Relaxed surfaces of GaSiOsMo5 (P4mm)

Miller indices refer to the conventional cell with roughly a = 3.1 Å, c = 12.1 Å. A slab's termination, or an adsorbate's site, needn't be the most stable one. Unless it was free, the lattice is the bulk crystal's, which may come from another functional.

A (001) slab (1 Ga, 5 Mo, 1 Os and 1 Si atoms), relaxed in r2SCAN with the first 4 atoms held:
8
Lattice="3.1493 0 0 0 3.1493 0 0 0 25.1222" pbc="T T F"
Si 1.575 1.575 6.156
Os 0 0 7.315
Mo 1.575 1.575 9.015
Mo 0 0 10.52
Mo 1.575 1.575 12.056
Mo 0 0 13.66
Mo 1.575 1.575 15.176
Ga 0 0 16.582

A (001) slab with H2O added as an adsorbate (4 Ga, 2 H, 20 Mo, 1 O, 4 Os and 4 Si atoms), relaxed in r2SCAN with the first 16 atoms held:
35
Lattice="6.2986 0 0 0 6.2986 0 0 0 25.1222" pbc="T T F"
Ga 0 0 6.044
Ga 3.149 0 6.044
Ga 0 3.149 6.044
Ga 3.149 3.149 6.044
Mo 1.575 1.575 7.446
Mo 4.724 1.575 7.446
Mo 1.575 4.724 7.446
Mo 4.724 4.724 7.446
Mo 0 0 8.97
Mo 3.149 0 8.97
Mo 0 3.149 8.97
Mo 3.149 3.149 8.97
Mo 1.575 1.575 10.547
Mo 4.724 1.575 10.547
Mo 1.575 4.724 10.547
Mo 4.724 4.724 10.547
Mo 3.15 0 12.072
Mo 3.15 3.155 12.074
Mo 6.297 3.151 12.071
Mo 6.293 6.298 12.074
Mo 1.57 1.579 13.588
Mo 4.737 4.711 13.587
Mo 4.727 1.582 13.662
Mo 1.568 4.721 13.662
Os 3.123 0.026 15.233
Os 0.038 0.066 15.303
Os 0.054 3.095 15.326
Os 3.083 3.112 15.303
Si 4.724 4.724 16.3
Si 1.593 1.556 16.437
Si 4.749 1.576 16.704
Si 1.574 4.699 16.704
H 1.726 0.302 18.348
O 1.863 1.286 18.268
H 2.848 1.423 18.348

A (001) slab with H2O added as an adsorbate (4 Ga, 2 H, 20 Mo, 1 O, 4 Os and 4 Si atoms), relaxed in r2SCAN with the first 16 atoms held:
35
Lattice="6.2986 0 0 0 6.2986 0 0 0 25.1222" pbc="T T F"
Si 1.575 1.575 6.156
Si 4.724 1.575 6.156
Si 1.575 4.724 6.156
Si 4.724 4.724 6.156
Os 0 0 7.315
Os 3.149 0 7.315
Os 0 3.149 7.315
Os 3.149 3.149 7.315
Mo 1.575 1.575 9.015
Mo 4.724 1.575 9.015
Mo 1.575 4.724 9.015
Mo 4.724 4.724 9.015
Mo 0 0 10.52
Mo 3.149 0 10.52
Mo 0 3.149 10.52
Mo 3.149 3.149 10.52
Mo 1.575 1.575 12.061
Mo 4.723 1.575 12.058
Mo 1.575 4.723 12.061
Mo 4.723 4.723 12.057
Mo 0.002 0 13.659
Mo 3.147 0 13.666
Mo 0.003 3.149 13.667
Mo 3.148 3.149 13.658
Mo 1.571 1.568 15.187
Mo 4.727 1.577 15.168
Mo 1.572 4.73 15.19
Mo 4.727 4.721 15.165
Ga 3.168 0 16.568
Ga 3.154 3.148 16.574
Ga 6.293 3.149 16.577
Ga 6.257 6.297 16.616
H 0.858 0.778 18.912
H 0.93 5.549 18.882
O 0.303 6.286 18.859

A (001) slab with NH3 added as an adsorbate (4 Ga, 3 H, 20 Mo, 1 N, 4 Os and 4 Si atoms), relaxed in r2SCAN with the first 16 atoms held:
36
Lattice="6.2986 0 0 0 6.2986 0 0 0 25.1222" pbc="T T F"
Ga 0 0 6.044
Ga 3.149 0 6.044
Ga 0 3.149 6.044
Ga 3.149 3.149 6.044
Mo 1.575 1.575 7.446
Mo 4.724 1.575 7.446
Mo 1.575 4.724 7.446
Mo 4.724 4.724 7.446
Mo 0 0 8.97
Mo 3.149 0 8.97
Mo 0 3.149 8.97
Mo 3.149 3.149 8.97
Mo 1.575 1.575 10.547
Mo 4.724 1.575 10.547
Mo 1.575 4.724 10.547
Mo 4.724 4.724 10.547
Mo 3.149 0 12.073
Mo 6.295 0 12.072
Mo 3.149 3.153 12.072
Mo 6.295 3.153 12.072
Mo 1.568 1.581 13.59
Mo 4.717 4.731 13.586
Mo 4.718 1.581 13.662
Mo 1.568 4.73 13.662
Os 0.044 0.047 15.29
Os 3.097 0.053 15.294
Os 0.039 3.11 15.288
Os 3.103 3.106 15.29
Si 4.717 4.731 16.304
Si 1.566 1.583 16.441
Si 4.703 1.58 16.695
Si 1.569 4.745 16.695
N 1.501 1.648 18.342
H 0.544 1.423 18.626
H 1.726 2.605 18.626
H 2.162 0.987 18.744
